Relaxed point defects in ZnNi4O5 (C2/m)

Each is one defect in a periodic cell, named by the atoms that it adds and removes. Nearby atoms may have rearranged, and its site needn't be the most stable one. Unless it was free, the lattice is the bulk crystal's, which may come from another functional.

One Zn vacancy (Ni56O70Zn13, net moment 1.8 μB), relaxed in r2SCAN+U:
139
Lattice="8.505 4.4593 -6.3216 -9.8506 5.9457 -0.0062 -8.505 16.3507 6.3216" pbc="T T T"
O 2.221 7.433 -5.672
O 7.047 6.035 -5.627
Ni 5.861 4.459 -5.072
Ni 0.834 8.955 -5.084
Ni 5.8 7.447 -5.046
O 4.486 5.949 -4.41
O -0.451 7.437 -4.421
O 4.491 8.91 -4.416
O -0.401 10.405 -4.314
Ni 3.126 4.46 -3.797
Ni 3.119 7.434 -3.793
Ni -1.788 8.949 -3.835
Ni 3.116 10.406 -3.793
Ni -1.788 11.861 -3.836
Ni -1.797 14.855 -3.798
O 1.786 5.943 -3.162
O -3.132 7.432 -3.157
O 1.793 8.916 -3.16
O -3.136 10.405 -3.164
O 1.793 11.895 -3.16
O -3.132 13.377 -3.156
O -3.131 16.349 -3.165
Ni 0.451 4.449 -2.53
Ni 0.447 7.435 -2.54
Ni -4.466 8.916 -2.543
Ni 0.457 10.405 -2.522
Ni -4.466 11.893 -2.543
Ni 0.448 13.375 -2.541
Ni -4.471 14.865 -2.533
Ni -4.468 17.841 -2.534
O -0.896 5.94 -1.91
O -5.829 7.435 -1.914
O -0.901 8.912 -1.908
O -5.836 10.395 -1.913
O -0.901 11.896 -1.908
O -5.827 13.376 -1.913
O -0.895 14.869 -1.91
O -5.829 16.35 -1.918
O -0.894 17.843 -1.906
O -5.827 19.327 -1.913
Ni -2.231 4.449 -1.269
Ni -2.234 7.429 -1.275
Ni -7.146 8.932 -1.282
Ni -2.231 10.404 -1.282
Ni -7.161 11.892 -1.278
Ni -2.231 13.379 -1.277
Ni -7.159 14.862 -1.277
Ni -2.229 16.362 -1.271
Ni -7.157 17.841 -1.277
Ni -7.159 20.809 -1.277
Ni -2.179 19.362 -1.244
O -8.394 7.521 -0.701
O -8.486 10.396 -0.651
O -8.494 13.368 -0.652
O -8.486 16.351 -0.651
O -3.566 17.839 -0.656
O -8.494 19.334 -0.652
O -3.559 20.812 -0.65
O -8.484 22.306 -0.652
O -3.566 5.941 -0.646
O -3.563 8.918 -0.646
O -3.565 11.889 -0.647
O -3.562 14.868 -0.647
Zn -0.001 2.848 0
Zn -4.939 4.458 -0.007
Zn 0 5.923 0
Zn -4.938 7.43 -0.003
Zn -0.001 8.913 0
Zn -4.924 10.402 0.001
Zn 0.001 11.897 0
Zn -4.925 13.378 -0.003
Zn 0 14.887 0
Zn -4.927 16.354 -0.007
Zn 0.001 17.962 0
Zn -4.913 19.325 -0.003
Zn -4.912 22.298 0.001
O -1.367 4.449 0.646
O -6.291 5.943 0.644
O -1.357 7.421 0.646
O -6.285 8.917 0.65
O -1.365 10.404 0.645
O -6.288 11.888 0.64
O -1.357 13.387 0.646
O -6.286 14.866 0.641
O -1.365 16.359 0.645
O -6.288 17.838 0.64
O -6.284 20.814 0.64
O -1.457 19.235 0.694
Ni -7.671 7.394 1.238
Ni -2.692 5.946 1.271
Ni -2.693 8.914 1.271
Ni -7.622 10.394 1.264
Ni -2.692 11.894 1.271
Ni -7.619 13.376 1.27
Ni -2.69 14.864 1.272
Ni -7.62 16.352 1.276
Ni -2.704 17.823 1.276
Ni -7.617 19.326 1.269
Ni -7.62 22.307 1.263
O -4.024 7.428 1.907
O -8.957 8.913 1.9
O -4.021 10.406 1.911
O -8.956 11.886 1.904
O -4.024 13.38 1.907
O -8.95 14.86 1.901
O -4.014 16.361 1.906
O -8.949 17.843 1.902
O -4.022 19.32 1.907
O -8.955 20.816 1.903
Ni -5.383 8.914 2.528
Ni -5.38 11.89 2.527
Ni -10.298 13.381 2.534
Ni -5.384 14.863 2.537
Ni -10.308 16.351 2.516
Ni -5.384 17.839 2.536
Ni -10.298 19.321 2.534
Ni -10.302 22.306 2.524
O -6.719 13.379 3.15
O -6.719 10.407 3.159
O -11.644 14.86 3.154
O -6.714 16.35 3.158
O -11.644 17.84 3.154
O -6.719 19.324 3.151
O -11.636 20.812 3.156
Ni -8.053 11.901 3.791
Ni -8.062 14.895 3.83
Ni -12.967 16.35 3.786
Ni -8.062 17.807 3.829
Ni -12.97 19.322 3.787
Ni -12.977 22.296 3.791
O -9.449 16.351 4.308
O -14.342 17.846 4.41
O -9.399 19.319 4.415
O -14.337 20.806 4.403
Ni -15.651 19.309 5.039
Ni -10.685 17.801 5.078
Ni -15.712 22.297 5.066
O -16.898 20.721 5.621
O -12.072 19.322 5.666

One O vacancy (Ni56O69Zn14), relaxed in r2SCAN+U:
139
Lattice="8.505 4.4593 -6.3216 -9.8506 5.9457 -0.0062 -8.505 16.3507 6.3216" pbc="T T T"
O 7.146 5.937 -5.67
O 2.225 7.427 -5.675
Ni 0.886 8.914 -5.053
Ni 5.874 4.459 -4.983
Ni 5.814 7.428 -5.049
O 4.499 5.932 -4.398
O -0.454 7.44 -4.415
O 4.479 8.915 -4.413
O -0.456 10.404 -4.419
Ni 3.131 4.46 -3.79
Ni 3.138 7.425 -3.786
Ni -1.844 8.988 -3.792
Ni 3.128 10.403 -3.793
Ni -1.845 11.82 -3.792
Ni -1.799 14.85 -3.794
O 1.79 5.947 -3.161
O -3.135 7.46 -3.166
O 1.789 8.917 -3.163
O 1.787 11.888 -3.162
O -3.136 13.35 -3.165
O -3.136 16.343 -3.165
Ni 0.451 4.461 -2.532
Ni 0.442 7.439 -2.539
Ni -4.426 8.99 -2.54
Ni 0.448 10.404 -2.534
Ni -4.427 11.821 -2.539
Ni 0.441 13.37 -2.538
Ni -4.473 14.85 -2.536
Ni -4.473 17.835 -2.537
O -0.9 5.949 -1.912
O -5.814 7.441 -1.916
O -0.919 8.932 -1.927
O -5.815 10.406 -1.911
O -0.919 11.876 -1.927
O -5.817 13.37 -1.916
O -0.9 14.861 -1.912
O -5.821 16.349 -1.916
O -0.898 17.839 -1.907
O -5.822 19.322 -1.914
Ni -2.233 4.46 -1.273
Ni -2.234 7.437 -1.276
Ni -7.153 8.918 -1.279
Ni -2.294 10.405 -1.341
Ni -7.157 11.896 -1.278
Ni -2.235 13.373 -1.276
Ni -7.158 14.862 -1.279
Ni -2.233 16.35 -1.273
Ni -7.157 17.837 -1.275
Ni -2.235 19.328 -1.27
Ni -7.159 20.807 -1.276
O -8.486 7.433 -0.655
O -3.566 8.928 -0.655
O -8.485 10.407 -0.653
O -3.566 11.883 -0.655
O -8.496 13.383 -0.656
O -3.562 14.861 -0.65
O -8.489 16.35 -0.655
O -8.495 19.318 -0.655
O -8.487 22.295 -0.652
O -3.563 5.949 -0.65
O -3.561 17.839 -0.647
O -3.56 20.81 -0.637
Zn -4.925 4.458 -0.003
Zn 0 5.947 0
Zn -4.929 7.432 -0.009
Zn -9.847 8.919 0
Zn -0.011 8.927 -0.006
Zn -4.936 10.405 0.014
Zn -0.011 11.883 -0.007
Zn -4.929 13.378 -0.01
Zn 0 14.863 0
Zn -4.925 16.352 -0.004
Zn -4.914 19.332 0.003
Zn -4.914 22.288 0.003
Zn -9.847 23.783 0
O -1.363 4.456 0.647
O -6.291 5.944 0.644
O -1.364 7.434 0.644
O -6.29 8.917 0.646
O -1.365 10.405 0.634
O -6.292 11.892 0.645
O -1.364 13.376 0.644
O -6.289 14.866 0.642
O -1.363 16.354 0.647
O -6.28 17.843 0.646
O -6.287 20.81 0.645
O -1.359 19.333 0.651
Ni -2.692 5.945 1.27
Ni -7.623 7.433 1.269
Ni -2.69 8.923 1.267
Ni -7.623 10.402 1.27
Ni -2.69 11.887 1.267
Ni -7.622 13.38 1.266
Ni -2.692 14.865 1.27
Ni -7.617 16.353 1.266
Ni -2.691 17.842 1.273
Ni -7.618 19.324 1.266
Ni -7.618 22.298 1.27
O -4.028 7.434 1.904
O -8.962 8.909 1.907
O -4.027 10.405 1.911
O -8.956 11.89 1.907
O -4.027 13.376 1.904
O -8.954 14.865 1.904
O -4.025 16.355 1.908
O -8.954 17.838 1.904
O -4.006 19.339 1.923
O -8.955 20.812 1.907
Ni -5.378 8.916 2.533
Ni -5.378 11.892 2.532
Ni -10.303 13.376 2.528
Ni -5.375 14.865 2.529
Ni -10.304 16.351 2.522
Ni -5.366 17.845 2.535
Ni -10.303 19.326 2.527
Ni -10.303 22.31 2.527
O -6.718 10.402 3.161
O -6.715 13.378 3.159
O -11.641 14.864 3.156
O -6.712 16.354 3.158
O -11.64 17.838 3.156
O -6.712 19.327 3.159
O -11.64 20.817 3.156
Ni -8.055 11.89 3.79
Ni -8.052 14.864 3.786
Ni -12.977 16.35 3.791
Ni -8.052 17.839 3.785
Ni -12.978 19.325 3.785
Ni -12.976 22.31 3.785
O -9.403 16.351 4.407
O -14.327 17.836 4.408
O -9.402 19.322 4.414
O -14.325 20.812 4.406
Ni -15.659 19.322 5.046
Ni -15.658 22.299 5.042
Ni -10.74 17.833 5.052
O -12.067 19.322 5.675
O -16.989 20.809 5.667
Zn -8.494 16.35 6.305
